Relaxed structures: amorphous SiO2/HfO2 with an oxide layer of 75% Ra and 25% Sc

Each slab has the added oxide between SiO2 below and HfO2 above. Learned potentials melted, quenched and relaxed it. DFT then relaxed only its middle, for up to 12 steps.

A slab (Hf24O105Ra6Sc2Si24), relaxed in r2SCAN:
161
Lattice="10.5 0 0 0 10.5 0 0 0 30" pbc="T T F"
O 7.371 4.934 5.499
O 4.651 5.591 5.471
O 1.428 1.684 5.746
O 9.384 2.866 5.741
O 2.756 3.813 5.707
O 6.246 7.569 5.686
O 9.777 0.232 6.011
Si 6.162 5.963 5.988
O 4.251 1.66 6.173
Si 10.389 1.69 6.315
Si 8.045 3.649 6.327
Si 3.29 5.213 6.29
O 2.093 6.323 6.302
O 6.211 10.37 6.312
Si 2.782 2.344 6.395
O 6.855 2.518 6.351
O 8.3 8.687 6.459
O 0.492 8.458 6.649
Si 6.706 8.83 6.632
Si 5.757 1.38 6.786
Si 9.676 9.382 6.895
Si 1.117 7.121 7.341
O 6.214 5.723 7.594
O 8.59 4.231 7.767
O 3.717 4.89 7.82
O 10.267 6.33 7.827
O 10.495 1.789 7.946
O 2.528 2.356 8.014
O 6.161 8.542 8.129
O 5.701 1.542 8.399
O 9.468 9.701 8.465
O 0.676 4.146 8.631
Si 9.78 4.975 8.593
Si 5.046 5.304 8.626
O 2.06 7.514 8.612
Si 1.121 2.605 8.788
O 4.59 6.813 9.233
Si 5.18 8.282 9.35
O 4.402 9.722 9.381
Si 5.09 0.732 9.701
O 5.484 4.332 9.755
O 1.924 9.752 9.937
Si 9.097 10.293 9.938
O 8.412 1.261 10.138
Si 1.723 8.12 10.078
O 1.21 1.952 10.22
O 9.405 5.119 10.173
O 3.915 1.569 10.49
O 8.221 9.091 10.556
O 0.315 7.662 10.666
Si 1.285 0.452 10.786
O 6.031 0.31 10.921
O 5.804 8.161 10.92
O 10.313 10.393 11.025
O 2.873 7.671 11.166
Si 10.113 4.543 11.546
O 1.253 4.563 11.521
Si 8.296 2.019 11.622
Si 7.275 8.384 11.599
O 9.62 3.013 11.76
Si 3.493 1.737 12.047
Ra 5.877 5.044 12.019
O 7.046 2.846 12.097
O 2.116 0.776 12.163
O 7.874 7.06 12.18
Sc 4.97 9.759 12.272
O 3.405 3.303 12.393
Sc 9.966 7.449 12.414
O 8.655 0.909 12.788
O 9.739 5.453 12.829
Si 2.751 7.345 12.765
Si 2.165 4.313 12.867
O 6.874 9.355 12.922
O 3.042 5.743 13.09
O 4.383 0.948 13.16
O 1.314 7.748 13.369
O 3.946 8.266 13.406
O 9.321 9.026 13.666
Si 8.175 10.177 13.716
O 1.44 3.665 14.1
Ra 1.427 10.17 14.664
Ra 9.357 3.384 14.8
O 7.644 0.221 15.095
Ra 5.471 1.498 15.746
Ra 8.782 7.464 16.002
Ra 4.377 7.337 16.095
O 6.769 3.934 16.157
O 10.189 5.159 16.508
O 10.368 9.457 16.503
O 3.277 9.619 16.54
O 6.456 8.591 17.06
Hf 6.827 4.273 18.035
O 4.793 3.035 18.059
O 8.745 3.319 18.137
O 8.464 0.614 18.249
O 1.509 0.748 18.213
O 5.067 5.643 18.228
O 1.923 5.903 18.198
O 8.179 5.867 18.212
O 1.575 3.401 18.26
Hf 10.359 4.618 18.303
Hf 10.274 10.019 18.314
O 5.096 0.273 18.37
Hf 3.081 9.901 18.456
Hf 6.95 9.701 18.571
Hf 3.333 4.335 18.682
O 8.881 8.578 18.784
O 1.27 8.795 19.044
O 3.679 8.078 19.194
O 6.754 2.97 19.7
Hf 5.061 1.777 19.791
Hf 8.582 1.997 19.781
Hf 1.772 7.048 19.753
Hf 8.37 6.963 19.828
Hf 1.461 1.994 19.855
Hf 5.149 6.852 19.867
O 6.626 8.207 19.904
O 10.341 6.108 20.002
O 10.301 3.145 20.097
O 3.312 3.028 20.168
O 3.272 0.495 20.268
O 6.806 0.518 20.328
O 10.293 0.578 20.266
O 3.369 5.722 20.331
O 6.791 5.682 20.362
O 8.562 1.677 21.948
O 8.56 6.928 21.95
O 1.559 1.675 21.956
O 5.054 1.674 21.95
O 1.56 6.924 21.952
O 5.057 6.925 21.952
O 1.558 4.402 22.146
O 5.054 4.403 22.141
O 8.556 4.405 22.143
O 1.56 9.651 22.144
O 5.056 9.653 22.148
O 8.559 9.657 22.144
Hf 3.307 0.271 22.441
Hf 6.807 0.27 22.435
Hf 10.31 0.273 22.437
Hf 3.306 5.523 22.437
Hf 6.806 5.522 22.436
Hf 10.306 5.522 22.436
Hf 1.557 2.938 23.538
Hf 5.055 2.937 23.531
Hf 8.557 2.936 23.531
Hf 1.557 8.187 23.535
Hf 5.057 8.186 23.536
Hf 8.558 8.189 23.532
O 3.308 1.648 23.91
O 6.808 1.647 23.901
O 10.307 1.647 23.907
O 3.307 6.897 23.907
O 6.809 6.897 23.904
O 10.308 6.899 23.904
O 3.307 4.089 23.963
O 6.804 4.086 23.957
O 10.305 4.088 23.961
O 3.306 9.338 23.968
O 6.808 9.338 23.961
O 10.308 9.34 23.962

A slab (Hf24O105Ra6Sc2Si24), relaxed in r2SCAN:
161
Lattice="10.5 0 0 0 10.5 0 0 0 30" pbc="T T F"
O 0.847 8.879 5.24
O 0.932 1.259 5.455
O 0.265 6.257 5.567
O 2.784 7.264 5.582
Si 1.23 7.497 6.01
Si 0.783 10.255 6.091
O 1.045 3.868 6.16
O 8.918 4.305 6.229
O 5.348 8.243 6.192
O 4.71 5.647 6.32
Si 4.135 7.156 6.439
Si 10.377 4.962 6.473
Si 1.398 2.364 6.584
O 9.794 10.191 6.687
O 8.168 1.87 6.81
O 2.973 2.084 6.886
O 4.761 0.127 6.976
O 6.418 3.913 7.007
O 2.071 10.156 7.109
Si 7.937 3.423 7.184
O 7.31 9.97 7.192
Si 5.804 9.42 7.26
Si 8.584 0.428 7.434
Si 3.33 0.616 7.516
Si 5.347 4.935 7.635
O 1.03 7.616 7.639
O 0.608 2.029 7.965
O 10.328 5.417 8.036
O 3.703 7.353 7.998
O 4.253 4.157 8.545
O 5.888 6.121 8.658
O 8.192 3.64 8.757
Si 0.256 6.779 8.805
O 5.713 8.797 8.764
O 9.165 0.664 8.956
O 9.417 7.719 9.03
O 3.46 0.611 9.123
Si 4.938 7.411 9.054
Si 0.218 0.937 9.181
O 0.837 10.003 9.682
Si 3.544 4.455 9.987
O 3.201 6.019 10.13
O 2.121 3.687 10.205
Si 8.489 4.402 10.23
O 0.785 6.377 10.222
O 5.451 1.921 10.432
Si 4.311 0.754 10.528
O 0.366 1.776 10.495
Si 8.767 7.649 10.519
O 8.443 6.018 10.596
O 4.962 7.504 10.672
O 9.95 4.053 10.936
O 7.42 8.448 10.875
Si 0.817 3.182 11.045
O 7.275 3.773 11.086
O 5.189 10.035 11.107
O 4.567 4.141 11.216
Si 2.088 6.679 11.157
O 2.113 8.313 11.223
Si 0.811 9.306 11.176
Si 5.85 3.142 11.437
O 9.943 8.41 11.438
Si 5.885 8.586 11.452
O 3.234 1.152 11.669
O 0.997 10.415 12.36
O 1.285 2.692 12.546
O 1.944 5.932 12.528
Si 1.993 1.157 12.764
O 5.908 2.724 13.016
O 5.8 8.435 13.022
O 5.926 5.179 13.788
Ra 3.327 4.183 13.897
Ra 9.934 5.522 13.925
O 2.6 1.133 14.225
Ra 5.196 0.22 14.31
O 8.177 3.619 14.33
Si 6.595 3.781 14.25
Sc 6.151 7.08 14.597
O 8.019 7.135 14.668
O 5.912 3.221 15.638
O 4.956 8.753 15.852
O 0.499 4.555 16.049
O 3.433 4.575 16.33
O 5.615 6.236 16.403
Ra 8.912 3.017 17.075
Hf 5.238 4.363 17.328
Ra 8.483 7.024 17.272
Ra 2.453 0.08 17.432
Hf 1.844 4.253 17.448
Hf 4.723 7.728 17.533
O 2.64 7.835 17.517
O 1.298 2.448 18.169
O 7.076 4.66 18.211
O 6.546 8.375 18.292
O 4.177 2.976 18.351
O 10.102 8.588 18.511
O 10.355 5.738 18.695
O 4.855 5.845 18.888
O 2.274 5.485 18.952
Hf 1.385 7.344 19.012
O 4.399 9.252 19.074
O 9.558 2.087 19.406
O 6.498 2.02 19.663
O 1.533 9.339 19.706
O 2.857 0.939 20.114
Hf 6.568 5.483 20.055
O 8.068 6.786 20.073
Hf 6.361 9.115 20.103
Hf 1.143 2.25 20.216
Hf 4.481 2.253 20.226
O 8.094 10.19 20.348
Hf 9.956 9.291 20.354
Hf 9.608 5.53 20.512
O 2.783 3.451 20.608
Sc 3.484 5.388 20.554
O 2.829 7.383 20.568
Hf 8.137 2.045 20.671
O 8.04 4.14 20.702
Hf 3.272 9.395 20.694
O 5.235 0.17 21.025
O 5.283 4.114 20.993
O 0.1 7.373 20.968
O 5.693 7.431 21.003
O 0.248 0.527 21.077
O 0.253 3.907 21.055
O 4.122 2.16 22.643
O 9.369 2.158 22.64
O 4.117 5.651 22.646
O 9.366 5.651 22.647
O 9.369 9.148 22.645
O 4.12 9.15 22.647
O 1.395 2.154 22.84
O 6.646 2.153 22.835
O 1.392 5.653 22.849
O 6.643 5.652 22.843
O 1.395 9.151 22.843
O 6.644 9.152 22.84
Hf 0.283 0.403 23.127
Hf 5.532 0.403 23.129
Hf 0.279 3.902 23.133
Hf 5.529 3.902 23.128
Hf 0.28 7.402 23.136
Hf 5.529 7.4 23.13
Hf 2.867 2.153 24.227
Hf 8.117 2.153 24.224
Hf 2.866 5.651 24.232
Hf 8.115 5.651 24.23
Hf 2.865 9.151 24.231
Hf 8.115 9.151 24.228
O 4.16 0.404 24.599
O 9.408 0.405 24.594
O 4.158 3.902 24.602
O 9.408 3.901 24.604
O 4.157 7.401 24.6
O 9.407 7.402 24.606
O 1.72 0.403 24.654
O 6.969 0.404 24.653
O 1.717 3.901 24.659
O 6.967 3.901 24.653
O 1.717 7.404 24.663
O 6.967 7.403 24.656
